Relaxed structures: amorphous SiO2/HfO2 with an oxide layer of 50% In and 50% Lu

Each slab has the added oxide between SiO2 below and HfO2 above. Learned potentials melted, quenched and relaxed it. DFT then relaxed only its middle, for up to 12 steps.

A slab (Hf24In4Lu4O108Si24), relaxed in r2SCAN:
164
Lattice="10.5 0 0 0 10.5 0 0 0 29" pbc="T T F"
O 6.974 1.133 5.201
O 1.548 0.157 5.425
O 4.211 0.313 5.382
O 9.504 0.503 5.391
O 8.792 3.213 5.391
Si 8.408 1.641 5.79
O 10.424 8.464 5.919
O 9.564 5.928 6.039
Si 5.689 0.572 6.052
Si 2.854 0.858 6.097
Si 0.152 10.073 6.085
O 3.076 2.492 6.172
Si 8.686 4.574 6.336
O 7.142 5.053 6.318
O 6.045 9.573 6.546
Si 9.586 7.378 6.816
O 4.683 4.481 6.934
O 8.088 7.968 6.915
O 5.433 1.809 7.088
Si 4.251 2.934 7.234
O 8.391 1.663 7.424
Si 5.97 5.375 7.381
O 5.741 6.997 7.46
Si 6.633 8.383 7.459
O 2.651 0.529 7.707
O 0.215 10.229 7.72
O 0.504 2.255 7.763
O 9.149 4.119 7.83
Si 9.465 2.589 8.226
Si 1.196 0.878 8.341
O 10.138 7.206 8.349
O 3.826 2.789 8.774
O 6.43 4.784 8.817
O 6.766 9.087 8.901
O 1.989 7.95 9.496
Si 0.627 7.122 9.612
O 0.887 5.512 9.722
O 4.638 10.351 9.704
O 9.17 2.331 9.774
O 1.403 0.757 9.905
In 2.758 9.699 10.091
Si 6.041 9.784 10.19
Si 3.842 2.971 10.404
Si 6.407 4.729 10.393
O 2.49 3.721 10.792
O 5.16 3.828 10.843
O 7.104 0.28 10.947
O 6.279 6.242 10.904
O 10.269 7.615 10.919
Si 9.046 3.155 11.134
O 7.809 4.243 11.073
Si 1.249 4.7 11.06
O 5.603 8.691 11.376
O 3.928 1.719 11.486
O 10.481 3.759 11.508
Si 6.471 7.468 11.902
O 1.619 5.83 12.135
O 7.977 7.969 12.12
O 9.545 10.367 12.053
Si 8.105 0.568 12.219
O 2.443 10.072 12.185
O 8.494 2.197 12.313
Si 9.481 7.338 12.274
Si 3.281 0.877 12.699
O 9.312 5.846 12.786
In 0.613 0.121 13.247
O 5.992 6.767 13.323
O 2.125 1.708 13.539
O 10.213 8.148 13.532
O 7.394 0.303 13.64
Lu 7.739 4.903 13.7
O 6.027 3.434 13.837
O 4.292 0.334 13.88
O 3.411 4.164 13.999
In 2.113 5.762 14.021
O 3.57 7.395 14.47
Si 4.837 4.032 14.724
Si 5.116 6.97 14.693
Lu 6.043 1.343 14.809
O 1.521 9.282 14.848
Si 0.361 8.118 15.005
O 0.023 0.991 15.169
O 1.146 4.145 15.234
O 8.321 3.641 15.275
Hf 2.454 2.591 15.439
O 5.234 5.483 15.374
O 7.936 6.272 15.37
O 0.943 6.698 15.503
O 5.65 8.241 15.545
Hf 3.689 9.476 15.579
O 4.453 2.819 15.752
Hf 9.144 1.996 16.108
O 9.9 8.793 16.144
O 2.508 0.729 16.233
O 5.097 0.145 16.412
Lu 7.735 8.107 16.368
O 7.475 1.04 16.51
Hf 0.909 10.203 16.907
Hf 7.98 4.964 16.966
Hf 0.892 5.068 17.017
O 2.633 8.824 17.123
O 9.708 3.596 17.31
O 2.099 3.267 17.44
O 6.566 3.702 17.461
O 9.685 6.194 17.53
O 10.043 1.103 17.806
O 6.893 6.719 17.755
Hf 6.159 0.384 18.078
O 2.391 5.789 18.11
O 7.69 9.428 18.428
O 5.11 9.357 18.734
O 0.754 9.491 18.797
Lu 2.655 7.847 19.058
Hf 9.854 2.77 19.241
O 5.427 1.748 19.33
Hf 2.505 3.865 19.306
O 0.527 4.524 19.283
Hf 6.26 7.859 19.323
Hf 6.186 3.58 19.377
O 8.302 4.425 19.366
O 4.415 4.292 19.504
Hf 9.702 6.073 19.511
In 9.432 10.049 19.533
O 8.302 1.518 19.842
O 1.145 2.135 19.896
O 4.555 7.062 19.899
O 0.884 7.043 19.957
O 8.145 7.231 19.982
O 2.809 3.187 21.516
O 6.32 3.185 21.518
O 9.817 3.187 21.519
O 2.813 8.434 21.511
O 6.321 8.435 21.512
O 9.816 8.435 21.511
O 2.811 0.658 21.71
O 6.317 0.657 21.708
O 9.814 0.659 21.713
O 2.815 5.907 21.711
O 6.313 5.905 21.707
O 9.812 5.906 21.711
Hf 1.063 1.774 22.002
Hf 4.564 1.771 21.995
Hf 8.066 1.776 22
Hf 1.063 7.021 21.993
Hf 4.565 7.022 21.995
Hf 8.064 7.023 21.993
Hf 2.812 4.435 23.102
Hf 6.314 4.438 23.101
Hf 9.813 4.436 23.104
Hf 2.813 9.682 23.097
Hf 6.316 9.686 23.097
Hf 9.813 9.683 23.099
O 1.063 0.329 23.528
O 4.564 0.331 23.52
O 8.063 0.333 23.527
O 1.065 3.139 23.478
O 4.561 3.14 23.466
O 8.069 3.141 23.477
O 1.062 5.583 23.525
O 4.565 5.583 23.528
O 8.06 5.584 23.525
O 1.066 8.386 23.467
O 4.565 8.39 23.466
O 8.067 8.389 23.469

A slab (Hf24In4Lu4O108Si24), relaxed in r2SCAN:
164
Lattice="10.5 0 0 0 10.5 0 0 0 29" pbc="T T F"
O 3.003 5.303 5.191
O 2.218 7.992 5.225
O 0.328 6.162 5.424
O 0.389 10.054 5.461
O 3.948 2.685 5.745
Si 1.937 6.441 5.729
O 3.007 0.001 5.754
O 8.006 0.011 5.882
Si 4.059 4.326 6.037
O 5.602 4.932 5.971
O 9.13 8.247 5.95
Si 1.809 9.397 5.987
O 8.254 5.712 6.189
Si 9.46 9.825 6.245
Si 9.542 6.713 6.302
Si 3.913 1.186 6.464
O 5.473 0.71 6.62
Si 6.841 5.403 6.969
Si 6.946 0.243 7.126
O 2.064 6.485 7.354
O 3.537 4.511 7.518
O 1.465 8.93 7.549
O 9.767 10.467 7.735
O 6.519 6.773 7.792
O 10.076 6.903 7.829
O 3.166 1.264 7.909
O 7.048 4.171 8.024
O 6.835 9.361 7.996
O 7.665 1.368 8.077
Si 1.074 7.456 8.19
Si 3.248 3.108 8.549
Si 9.141 1.09 8.751
Si 6.793 7.977 8.851
O 10.055 2.446 8.987
O 1.849 3.346 9.348
Si 7.752 4.257 9.499
O 9.128 5.16 9.489
O 8.236 7.678 9.606
O 4.369 3.305 9.713
O 0.638 7.313 9.763
O 5.569 8.301 9.848
Si 9.532 6.707 9.899
Si 0.742 2.399 10.097
O 9.02 0.623 10.306
O 7.869 2.826 10.255
O 1.505 1.022 10.486
O 6.756 5.086 10.495
O 3.503 9.909 10.936
O 3.706 7.219 11.117
Si 4.54 8.625 11.085
Si 8.829 1.947 11.327
Si 4.039 3.465 11.325
O 10.309 2.766 11.413
Si 2.666 0.651 11.586
O 9.673 6.559 11.585
O 3.066 4.724 11.674
O 3.524 2.022 11.764
Si 6.705 4.564 12.027
O 5.366 3.721 12.227
Si 3.119 6.258 12.275
O 5.337 8.871 12.427
O 7.957 3.607 12.537
O 1.621 6.792 12.533
O 10.363 8.977 12.578
O 8.517 1.151 12.721
Si 0.167 7.429 12.657
O 7.061 5.827 12.964
O 2.082 0.454 13.076
In 9.146 5.199 13.278
O 3.98 6.36 13.648
In 5.9 7.409 13.681
Hf 9.046 9.865 13.861
O 10.078 6.828 14.071
O 7.505 8.691 14.134
Lu 8.028 2.497 14.54
Si 1.712 0.931 14.608
O 9.651 3.838 14.709
O 0.175 0.413 14.845
O 1.725 2.51 14.99
O 8.102 0.586 15.264
O 2.738 0.185 15.606
O 6.263 6.553 15.593
O 1.593 5.559 15.849
O 9.528 8.869 15.814
O 6.846 3.659 15.868
Lu 3.659 6.452 15.94
O 4.718 8.78 15.931
Hf 0.667 3.769 16.147
O 2.247 8.213 16.112
In 0.351 7.265 16.184
Lu 6.893 8.74 16.255
Si 3.299 9.428 16.458
Hf 9.57 0.219 16.756
Hf 7.547 5.441 16.767
O 4.148 4.611 16.881
O 10.067 2.166 17.037
O 9.582 5.301 17.013
O 4.341 1.578 17.224
Hf 5.415 3.16 17.33
O 7.605 7.252 17.647
O 7.765 10.206 17.562
O 3.494 6.878 18.13
O 3.456 9.772 18.072
O 1.24 3.912 18.202
O 0.143 7.38 18.324
O 6.818 4.677 18.444
O 6.859 2.058 18.482
O 0.002 10.37 18.502
In 3.195 4.904 18.869
Hf 3.728 1.27 19.106
Hf 10.447 5.449 19.055
O 4.389 3.248 19.207
O 5.833 8.89 19.168
Lu 0.123 2.022 19.253
Hf 7.151 0.025 19.394
O 9.345 3.773 19.511
Hf 3.83 8.158 19.537
Hf 7.125 7.344 19.599
Hf 0.098 8.769 19.741
Hf 7.51 3.265 19.833
O 8.446 8.993 19.908
O 1.949 1.285 19.985
O 2.003 8.821 20.046
O 5.322 0.735 20.128
O 8.651 1.307 20.116
O 1.696 5.801 20.051
O 8.838 6.256 20.087
O 5.303 6.515 20.105
O 0.073 2.365 21.719
O 3.575 2.363 21.722
O 7.072 2.364 21.718
O 0.082 7.612 21.703
O 3.575 7.611 21.705
O 7.078 7.614 21.704
O 0.077 5.084 21.902
O 3.578 5.082 21.905
O 7.077 5.085 21.897
O 0.078 10.338 21.907
O 3.576 10.336 21.909
O 7.075 10.338 21.913
Hf 1.827 0.952 22.201
Hf 5.326 0.953 22.205
Hf 8.827 0.953 22.202
Hf 1.828 6.199 22.185
Hf 5.327 6.2 22.184
Hf 8.827 6.202 22.183
Hf 0.075 3.618 23.301
Hf 3.577 3.617 23.303
Hf 7.076 3.62 23.298
Hf 0.078 8.861 23.29
Hf 3.576 8.86 23.293
Hf 7.077 8.862 23.294
O 1.822 2.318 23.675
O 5.328 2.321 23.678
O 8.824 2.324 23.674
O 1.827 4.761 23.719
O 5.328 4.766 23.719
O 8.824 4.767 23.717
O 1.826 7.563 23.661
O 5.33 7.568 23.656
O 8.829 7.569 23.656
O 1.826 10.005 23.722
O 5.323 10.009 23.728
O 8.83 10.009 23.723

A slab (Hf24In4Lu4O108Si24), relaxed in r2SCAN:
164
Lattice="10.5 0 0 0 10.5 0 0 0 29" pbc="T T F"
O 0.218 3.483 5.349
O 7.656 1.917 5.423
O 2.867 2.865 5.387
O 5.545 3.432 5.354
O 0.972 0.906 5.486
O 0.403 8.743 5.543
O 8.999 10.304 5.542
O 10.279 6.094 5.66
O 8.203 4.44 5.758
Si 1.363 2.436 5.876
Si 7.058 3.302 5.971
Si 9.795 4.607 6.11
O 2.228 7.192 6.072
Si 0.024 10.211 6.064
Si 4.264 2.882 6.233
Si 7.805 0.562 6.287
Si 0.621 7.326 6.283
O 6.435 10.212 6.283
O 4.045 9.175 6.533
O 4.459 1.349 6.762
Si 3.308 7.849 7.081
Si 5.028 10.358 7.066
O 4.31 6.599 7.371
O 1.403 2.57 7.497
O 6.815 3.069 7.542
O 4.238 3.925 7.491
O 10.083 4.404 7.721
O 0.079 10.281 7.701
O 8.265 0.832 7.832
O 2.075 5.135 7.902
O 0.199 7.421 7.867
Si 3.682 5.298 8.124
Si 1.043 3.939 8.297
O 2.537 8.238 8.47
O 5.268 10.115 8.645
Si 9.358 0.05 8.754
Si 6.956 3.324 9.137
Si 1.094 7.921 9.156
O 8.938 9.161 9.405
O 7.841 4.63 9.591
O 5.493 3.543 9.742
O 3.85 5.432 9.723
O 9.835 1.202 9.763
O 0.892 3.469 9.837
O 3.015 0.094 9.922
O 7.421 2.018 9.984
O 0.858 9.246 10.121
Si 4.547 10.131 10.121
O 0.945 6.714 10.249
Si 0.182 2.24 10.639
O 7.984 7.189 10.552
Si 4.877 4.669 10.705
Si 8.246 8.759 10.812
O 7.094 9.943 10.822
O 5.137 0.947 10.941
Si 7.62 5.654 10.859
O 4.627 8.762 10.943
Si 1.799 10.314 10.915
Si 6.742 1.018 11.035
O 6.037 5.702 11.179
O 1.238 1.264 11.354
O 9.757 2.881 11.784
Si 1.212 6.495 11.842
O 4.383 3.921 12.028
O 2.794 6.416 12.139
O 8.423 5.098 12.161
O 8.826 8.974 12.293
O 0.554 5.103 12.396
O 2.174 9.697 12.379
O 7.125 1.419 12.575
Si 9.699 4.225 12.69
O 0.574 7.691 12.735
In 4.292 8.048 12.813
Si 1.361 8.864 13.547
In 7.48 9.984 13.451
Lu 5.567 2.721 13.593
In 3.384 4.966 13.567
O 4.861 6.42 13.929
O 5.563 9.474 13.889
O 3.564 2.944 14.237
O 9.652 3.766 14.236
O 2.654 8.217 14.291
O 0.415 9.657 14.589
O 6.179 4.213 14.922
O 8.455 10.132 15.223
O 2.38 5.307 15.331
Lu 9.755 1.443 15.376
O 5.755 1.539 15.378
O 0.434 6.954 15.621
O 1.099 2.451 15.711
O 3.167 0.274 15.833
Lu 0.416 4.672 15.843
Lu 5.797 6.35 15.828
Hf 9.565 8.385 15.779
Hf 5.037 10.091 15.818
O 7.887 7.248 15.945
Hf 3.037 2.268 16
Hf 2.658 7.25 16.118
O 4.528 8.196 16.061
O 8.377 2.391 16.669
Hf 6.503 3.224 16.655
O 4.491 3.164 17.188
O 4.007 6.165 17.24
O 10.174 0.689 17.381
O 6.835 5.083 17.384
O 1.753 8.531 17.414
O 9.612 5.175 17.483
Hf 1.553 0.035 17.733
O 9.561 8.253 17.74
O 5.801 10.285 17.667
O 1.464 4.058 17.864
Hf 8.14 6.554 17.916
O 2.888 1.418 18.076
In 3.37 4.691 18.404
Hf 8.59 1.566 18.58
O 6.635 2.188 18.572
O 6.61 7.578 18.667
Hf 4.707 1.598 19.02
Hf 0.118 4.788 19.151
O 1.57 6.354 19.246
Hf 0.517 8.031 19.203
Hf 6.271 9.308 19.386
O 9.363 3.139 19.547
O 1.093 9.927 19.466
O 8.058 10.308 19.514
O 9.382 6.591 19.644
O 3.919 3.274 19.738
O 4.392 10.214 19.72
O 5.247 1.454 21.292
O 10.498 1.454 21.294
O 0 4.955 21.295
O 5.25 4.956 21.294
O -0.001 8.454 21.293
O 5.25 8.454 21.294
O 2.721 1.452 21.488
O 7.971 1.452 21.487
O 2.72 4.95 21.489
O 7.972 4.951 21.489
O 2.722 8.45 21.489
O 7.971 8.451 21.489
Hf 3.835 3.201 21.777
Hf 9.086 3.201 21.777
Hf 3.836 6.701 21.778
Hf 9.085 6.702 21.777
Hf 3.834 10.201 21.776
Hf 9.085 10.201 21.776
Hf 1.249 1.45 22.877
Hf 6.498 1.45 22.877
Hf 1.249 4.949 22.88
Hf 6.5 4.949 22.879
Hf 1.25 8.448 22.879
Hf 6.499 8.449 22.877
O 5.204 3.204 23.249
O 5.203 10.205 23.25
O 2.395 3.2 23.303
O 7.645 3.2 23.302
O 10.453 3.204 23.251
O 2.394 6.697 23.302
O 5.202 6.704 23.253
O 7.644 6.699 23.301
O 10.453 6.705 23.253
O 2.395 10.199 23.299
O 7.645 10.199 23.3
O 10.453 10.203 23.25

A slab (Hf24In4Lu4O108Si24), relaxed in r2SCAN:
164
Lattice="10.5 0 0 0 10.5 0 0 0 29" pbc="T T F"
O 1.528 5.65 5.304
O 10.086 7.745 5.403
O 4.692 8.739 5.445
O 2.357 2.89 5.505
O 7.409 8.107 5.492
O 2.846 0.21 5.553
O 0.362 1.265 5.579
O 3.949 4.829 5.929
O 2.122 8.178 5.924
Si 0.961 7.053 5.986
O 8.904 10.155 5.973
Si 1.901 1.433 6.067
Si 2.369 4.428 6.059
Si 8.849 8.543 6.125
O 8.444 2.309 6.205
O 6.804 4.389 6.218
Si 3.306 9.261 6.151
Si 5.981 8.136 6.255
Si 9.491 1.085 6.425
Si 5.364 5.053 6.699
O 5.612 6.641 6.739
Si 8.04 3.655 7.028
O 9.398 4.539 7.28
O 1.598 4.3 7.515
O 0.579 6.617 7.503
O 6.166 9.104 7.563
O 1.927 1.31 7.7
O 8.875 8.168 7.699
O 3.611 9.394 7.751
O 9.86 1.13 8.012
Si 0.256 5.11 8.018
O 5.057 4.369 8.13
O 7.438 3.297 8.505
Si 4.966 9.235 8.642
Si 0.757 1.27 8.816
Si 6.061 3.838 9.257
Si 8.905 8.207 9.292
O 5.024 7.795 9.491
O 0.128 4.946 9.596
O 5.224 10.487 9.632
O 7.603 7.376 9.685
O 0.9 10.462 9.804
O 0.712 2.483 9.858
O 10.214 7.447 9.876
O 5.257 2.659 10.023
O 6.226 5.227 10.129
O 8.943 9.646 10.056
Si 6.191 6.862 10.187
Si 5.716 1.188 10.623
Si 0.678 3.859 10.66
O 7.273 1.454 10.933
Si 10.276 10.084 10.923
O 2.178 4.192 11.179
Si 0.032 7.271 11.458
O 1.394 6.515 11.787
O 6.158 7.194 11.785
O 10.133 3.961 11.917
O 0.082 8.826 11.943
O 10.104 0.8 11.979
O 9.287 6.468 12.148
O 5.149 0.947 12.169
Si 2.362 5.331 12.344
O 3.838 6.028 12.334
Lu 7.037 1.947 12.912
Si 9.324 5.001 12.875
Si 4.988 6.959 12.902
O 7.732 4.493 12.977
O 2.306 10.038 13.099
O 8.046 10.455 13.353
Si 9.496 0.723 13.483
O 4.842 8.431 13.48
O 2.064 4.641 13.738
Lu 4.084 10.445 13.824
O 9.016 2.238 13.857
O 5.643 3.447 13.931
Lu 7.148 8.617 13.885
Si 6.601 4.744 14.139
O 5.884 6.187 14.072
O 1.022 7.4 14.332
O 9.827 5.167 14.382
Hf 1.389 9.281 14.627
O 10.43 0.21 14.673
O 8.613 7.698 14.925
O 3.499 1.829 14.986
Lu 1.888 3.359 15.293
O 7.191 4.5 15.642
Hf 10.162 6.813 15.572
O 6.345 9.445 15.58
O 3.07 9.57 15.649
O 6.799 1.628 15.669
Hf 5.039 2.687 15.834
In 8.569 2.688 15.86
O 3.687 4.22 16.07
O 10.355 3.488 16.294
O 0.356 8.681 16.535
Hf 6.8 10.355 17.163
O 4.955 1.029 17.279
O 8.781 0.993 17.388
O 1.207 6.118 17.432
O 8.946 6.196 17.474
In 6.916 5.21 17.616
O 5.028 6.226 17.646
In 3.384 10.135 17.584
O 1.466 0.693 17.653
O 1.802 3.607 17.729
O 5.451 3.603 17.841
Hf 10.237 10.02 17.809
Hf 10.387 4.551 17.998
Hf 3.599 4.652 18.027
O 8.325 3.686 18.142
O 8.296 9.046 18.053
O 5.592 9.162 18.347
O 3.073 8.407 18.703
Hf 1.534 7.218 19.097
Hf 8.753 7.413 19.118
Hf 4.928 7.523 19.122
In 5.053 1.951 19.2
Hf 8.736 2.021 19.219
Hf 1.718 2.084 19.162
O 0.027 8.546 19.233
O 6.944 1.057 19.535
O 10.47 3.196 19.463
O 3.43 3.263 19.479
O 6.912 6.43 19.509
O 3.308 0.679 19.627
O 10.285 0.708 19.64
O 3.268 6.044 19.612
O 10.319 5.99 19.675
O 1.606 1.979 21.292
O 5.107 1.977 21.294
O 8.609 1.98 21.293
O 1.609 7.227 21.291
O 5.107 7.228 21.288
O 8.607 7.23 21.291
O 1.611 4.701 21.487
O 5.109 4.701 21.488
O 8.609 4.702 21.486
O 1.613 9.952 21.489
O 5.11 9.951 21.489
O 8.609 9.953 21.488
Hf 3.362 0.566 21.779
Hf 6.86 0.566 21.778
Hf 10.361 0.566 21.776
Hf 3.36 5.816 21.775
Hf 6.859 5.816 21.774
Hf 10.36 5.816 21.773
Hf 1.61 3.229 22.876
Hf 5.11 3.231 22.878
Hf 8.61 3.231 22.876
Hf 1.611 8.479 22.875
Hf 5.109 8.478 22.875
Hf 8.608 8.48 22.875
O 3.358 1.938 23.248
O 6.859 1.937 23.248
O 10.36 1.934 23.248
O 3.362 7.187 23.245
O 6.858 7.186 23.245
O 10.358 7.184 23.246
O 3.36 4.379 23.305
O 6.86 4.378 23.302
O 10.36 4.375 23.299
O 3.36 9.628 23.307
O 6.859 9.627 23.304
O 10.36 9.624 23.299

A slab (Hf24In4Lu4O108Si24), relaxed in r2SCAN:
164
Lattice="10.5 0 0 0 10.5 0 0 0 29" pbc="T T F"
O 2.196 9.582 5.138
O 3.457 1.497 5.277
O 4.907 9.695 5.297
O 2.229 6.995 5.423
O 3.56 4.339 5.52
O 10.252 8.343 5.654
Si 3.481 10.419 5.708
Si 1.383 8.343 5.857
O 7.583 8.795 5.908
Si 3.714 2.834 6.207
Si 2.72 5.62 6.187
O 10.402 2.577 6.418
Si 6.082 9.27 6.373
O 9.355 0.16 6.493
O 1.267 4.969 6.508
Si 9.071 9.065 6.564
O 5.261 2.635 6.728
O 6.335 0.138 7.188
Si 0.986 3.529 7.182
O 5.471 8.047 7.237
Si 9.438 1.567 7.274
O 2.467 2.821 7.304
O 3.37 10.364 7.349
O 7.912 2.169 7.427
O 3.667 6.087 7.433
Si 6.341 1.71 7.544
O 1.453 8.596 7.463
Si 4.519 7.212 8.246
O 9.073 8.654 8.153
Si 2.511 9.425 8.367
O 0.241 3.894 8.555
O 10.253 1.353 8.668
O 9.43 6.233 8.893
O 3.45 8.221 8.957
O 6.106 2.083 9.109
O 5.155 6.227 9.307
Si 8.882 7.633 9.383
Si 10.406 5.111 9.616
O 2.042 10.384 9.576
O 7.371 7.249 9.784
Si 9.778 1.45 10.231
O 6.87 4.499 10.189
O 8.505 2.466 10.325
Si 6.933 2.872 10.274
Si 6.41 6.051 10.265
O 1.299 5.517 10.434
O 9.661 8.166 10.684
Si 2.087 0.837 10.898
O 9.201 0.15 10.968
O 0.725 1.72 10.959
O 3.413 1.808 11.02
O 9.668 4.806 11.07
O 6.084 2.365 11.576
O 5.869 6.447 11.736
Si 9.089 9.243 11.76
Si 0.544 5.262 11.927
Si 4.676 1.76 12.06
O 7.52 8.935 12.056
O 2.2 10.322 12.18
O 3.694 8.117 12.256
O 4.769 0.183 12.508
Si 4.622 6.823 12.669
O 0.956 4.012 12.885
O 0.545 6.546 12.856
Si 3.513 9.649 12.861
O 3.927 5.42 13.124
O 9.84 9.264 13.191
O 4.364 2.67 13.43
Hf 7.12 8.438 13.899
O 5.321 7.451 13.994
Si 4.643 4.252 14.058
O 8.313 6.992 14.275
Si 0.417 3.633 14.399
O 6.159 4.531 14.413
O 3.451 9.722 14.486
O 0.78 2.071 14.613
O 9.325 3.896 14.595
Lu 10.493 7.46 14.602
O 7.69 10.211 14.632
Lu 9.878 0.475 14.71
O 3.732 4.028 15.392
Lu 7.956 5.188 15.416
O 1.167 4.62 15.491
Lu 3.763 1.789 15.567
O 0.414 9.384 15.579
In 4.151 8.124 15.673
O 2.123 7.338 15.97
O 6.161 8.535 16.067
O 9.614 6.446 16.388
Hf 7.081 10.293 16.544
O 2.35 0.739 16.631
O 8.933 0.745 16.605
O 5.452 0.995 16.568
Hf 2.586 5.394 16.586
O 4.463 6.317 16.843
Hf 1.671 9.286 17.048
O 7.317 5.899 17.699
O 3.778 2.891 17.797
O 3.701 8.828 17.802
O 0.292 2.828 18.116
O 7.148 3.116 18.136
Hf 9.077 7.043 18.142
Hf 5.768 7.069 18.139
O 7.551 8.532 18.095
O 0.297 8.174 18.169
Hf 2.052 1.843 18.346
O 7.159 0.612 18.419
In 8.998 1.806 18.421
O 2.144 5.175 18.541
O 1.099 0.062 18.626
Hf 5.427 1.685 18.7
O 3.553 0.819 19.245
O 5.484 5.529 19.436
O 9.198 5.471 19.378
Hf 7.323 4.383 19.581
In 0.335 4.223 19.708
In 3.77 4.33 19.71
O 9.187 0.177 19.84
Hf 3.91 9.45 19.781
Hf 7.407 9.662 19.838
Hf 0.201 9.307 19.866
O 5.575 8.16 19.98
O 5.626 0.159 20.133
O 2.087 2.999 20.217
O 5.56 3.045 20.216
O 8.925 3.052 20.236
O 9.013 8.134 20.236
O 2.118 8.522 20.291
O 0.316 4.198 21.91
O 3.815 4.196 21.912
O 7.317 4.198 21.911
O 0.315 9.446 21.892
O 3.812 9.445 21.892
O 7.314 9.445 21.894
O 0.317 1.675 22.101
O 3.82 1.672 22.101
O 7.319 1.674 22.102
O 0.316 6.919 22.093
O 3.817 6.92 22.095
O 7.316 6.919 22.094
Hf 2.068 2.789 22.397
Hf 5.568 2.788 22.398
Hf 9.067 2.79 22.397
Hf 2.066 8.037 22.377
Hf 5.567 8.037 22.377
Hf 9.067 8.035 22.377
Hf 0.317 0.2 23.48
Hf 3.818 0.198 23.48
Hf 7.318 0.2 23.481
Hf 0.316 5.456 23.49
Hf 3.816 5.457 23.491
Hf 7.316 5.456 23.491
O 2.068 9.411 23.845
O 5.565 9.411 23.844
O 9.069 9.409 23.845
O 2.068 1.35 23.916
O 5.569 1.349 23.919
O 9.068 1.348 23.919
O 2.064 4.164 23.866
O 5.566 4.165 23.865
O 9.065 4.164 23.866
O 2.065 6.606 23.91
O 5.566 6.606 23.912
O 9.066 6.605 23.912

A slab (Hf24In4Lu4O108Si24), relaxed in r2SCAN:
164
Lattice="10.5 0 0 0 10.5 0 0 0 29" pbc="T T F"
O 2.8 1.732 5.12
O 3.78 4.45 5.214
O 2.109 9.531 5.353
O 5.702 6.305 5.468
O 2.849 6.98 5.545
Si 3.501 2.99 5.903
Si 4.111 5.93 5.864
O 8.087 7.658 5.939
Si 2.239 0.499 6.051
Si 1.842 8.138 6.194
O 8.111 5.045 6.341
Si 7.133 6.383 6.341
O 0.204 7.961 6.251
O 4.866 2.257 6.393
O 0.777 1.049 6.478
O 9.102 10.183 6.456
Si 9.228 8.556 6.708
O 8.94 2.442 6.766
Si 9.775 1.052 7.065
O 2.535 3.349 7.167
O 3.264 0.193 7.332
Si 8.142 3.76 7.366
O 4.159 5.885 7.488
O 6.579 3.515 7.644
O 2.259 8.384 7.763
Si 5.511 2.351 7.867
O 6.653 6.576 7.883
O 4.837 8.443 7.897
Si 3.508 9.333 8.226
Si 5.133 6.892 8.331
O 8.918 8.432 8.299
O 6.283 1.079 8.513
O 9.939 0.973 8.685
Si 2.794 3.078 8.736
O 4.367 2.756 8.936
O 8.663 4.085 8.877
O 1.733 2.041 9.293
O 6.762 9.336 9.611
O 4.123 10.053 9.578
Si 5.712 0.074 9.739
O 2.807 4.39 9.72
Si 7.987 8.308 9.68
Si 0.373 1.445 9.889
O 4.737 6.976 9.857
Si 9.288 4.039 10.395
O 7.307 6.92 10.359
O 0.097 5.029 10.565
O 9.958 2.526 10.679
O 0.782 0.291 10.925
O 9.01 8.749 10.851
Si 5.822 6.63 11.025
Si 3.621 4.625 11.112
O 5.81 0.742 11.191
O 5.213 5.096 11.234
O 8.261 4.046 11.608
O 0.63 7.35 11.582
Si 0.945 5.765 11.757
O 2.612 5.759 11.793
O 3.606 3.355 12.106
Si 9.841 8.166 12.081
O 5.55 7.594 12.283
Si 0.81 0.249 12.555
Lu 8.726 2.308 12.821
O 10.34 9.471 12.944
O 2.299 10.341 13.036
Lu 5.771 0.509 13.233
O 0.14 1.515 13.226
O 0.436 5.237 13.197
O 9.052 7.354 13.245
O 7.826 0.395 13.429
In 4.156 7.147 13.678
Hf 4.38 3.473 13.918
O 5.277 5.384 14.084
O 3.861 1.478 14.272
O 6.179 2.514 14.259
Si 3.117 0.059 14.423
O 2.431 7.756 14.414
O 4.476 9.565 14.476
In 8.738 9.436 14.606
Hf 10.178 6.308 14.697
O 8.867 2.978 14.824
O 6.992 8.388 15.114
O 3.053 4.062 15.16
In 6.751 6.264 15.27
O 10.26 8.219 15.429
O 2.157 10.285 15.705
Si 9.824 2.159 15.859
O 0.855 2.553 15.946
O 8.7 5.753 15.88
O 9.335 0.551 15.954
O 1.2 6.093 16.069
Hf 1.643 8.178 16.118
Lu 7.083 2.771 16.235
O 5.094 6.933 16.436
Lu 5.391 8.997 16.499
Hf 1.9 4.182 16.727
O 6.602 4.635 16.983
O 8.98 2.522 17.251
O 4.442 0.282 17.547
O 2.983 8.589 17.555
O 7.253 9.365 17.735
In 2.187 0.505 17.78
O 0.156 4.507 17.824
O 3.584 4.755 17.825
O 0.305 9.86 17.858
O 6.825 1.361 17.987
Hf 8.885 0.487 18.086
Hf 8.951 5.614 18.064
Hf 5.385 5.792 18.158
O 2.088 2.535 18.322
O 9.83 7.279 18.436
Si 5.449 0.83 18.724
O 7.274 6.584 18.721
O 5.111 7.654 19.093
O 9.911 1.524 19.377
O 4.72 2.023 19.457
Hf 0.118 3.365 19.515
Hf 3.564 3.599 19.544
Hf 7.04 8.463 19.457
Hf 0.228 8.648 19.507
Hf 3.302 8.411 19.568
O 9.061 4.639 19.844
O 1.762 7.344 19.76
O 5.611 10.1 19.843
O 5.135 4.861 19.93
O 8.819 9.611 19.852
O 2.018 10.011 19.861
O 1.805 4.425 20.082
O 0.119 3.489 21.633
O 3.62 3.488 21.629
O 7.12 3.487 21.631
O 0.118 8.739 21.629
O 3.62 8.737 21.63
O 7.119 8.738 21.63
O 0.119 0.766 21.826
O 3.62 0.764 21.825
O 7.12 0.765 21.827
O 0.121 6.017 21.823
O 3.62 6.015 21.827
O 7.121 6.014 21.827
Hf 1.869 4.903 22.115
Hf 5.37 4.903 22.115
Hf 8.87 4.902 22.114
Hf 1.869 10.153 22.112
Hf 5.37 10.152 22.114
Hf 8.869 10.153 22.114
Hf 0.12 2.238 23.215
Hf 3.62 2.238 23.213
Hf 7.12 2.24 23.215
Hf 0.12 7.487 23.213
Hf 3.62 7.488 23.214
Hf 7.121 7.487 23.214
O 1.869 1.092 23.637
O 5.37 1.092 23.639
O 8.87 1.094 23.639
O 1.873 3.533 23.587
O 5.366 3.533 23.588
O 8.867 3.534 23.589
O 1.869 6.342 23.639
O 5.371 6.342 23.639
O 8.872 6.342 23.639
O 1.868 8.783 23.585
O 5.369 8.782 23.587
O 8.868 8.783 23.587
